Relaxed surfaces of VReN4H4 (Pmma)

Miller indices refer to the conventional cell with roughly a = 10.9 Å, b = 2.9 Å, c = 5.0 Å. A slab's termination, or an adsorbate's site, needn't be the most stable one. Unless it was free, the lattice is the bulk crystal's, which may come from another functional.

A (100) slab (8 H, 8 N, 2 Re and 2 V atoms), relaxed in r2SCAN+rVV10:
20
Lattice="2.8446 0 0 0 4.9236 0 0 0 24.3957" pbc="T T F"
H 1.422 0.856 7.289
H 0 3.25 7.28
N 1.422 0.81 8.303
N 0 3.321 8.291
V 0 0.01 9.467
Re 1.422 2.464 9.472
N 1.422 0.806 10.638
N 0 3.323 10.652
H 1.422 0.835 11.65
H 0 3.276 11.665
H 0 1.648 12.731
H 1.422 4.089 12.745
N 0 1.6 13.743
N 1.422 4.117 13.758
Re 1.422 2.46 14.923
V 0 4.914 14.928
N 0 1.603 16.105
N 1.422 4.114 16.092
H 0 1.674 17.116
H 1.422 4.067 17.107
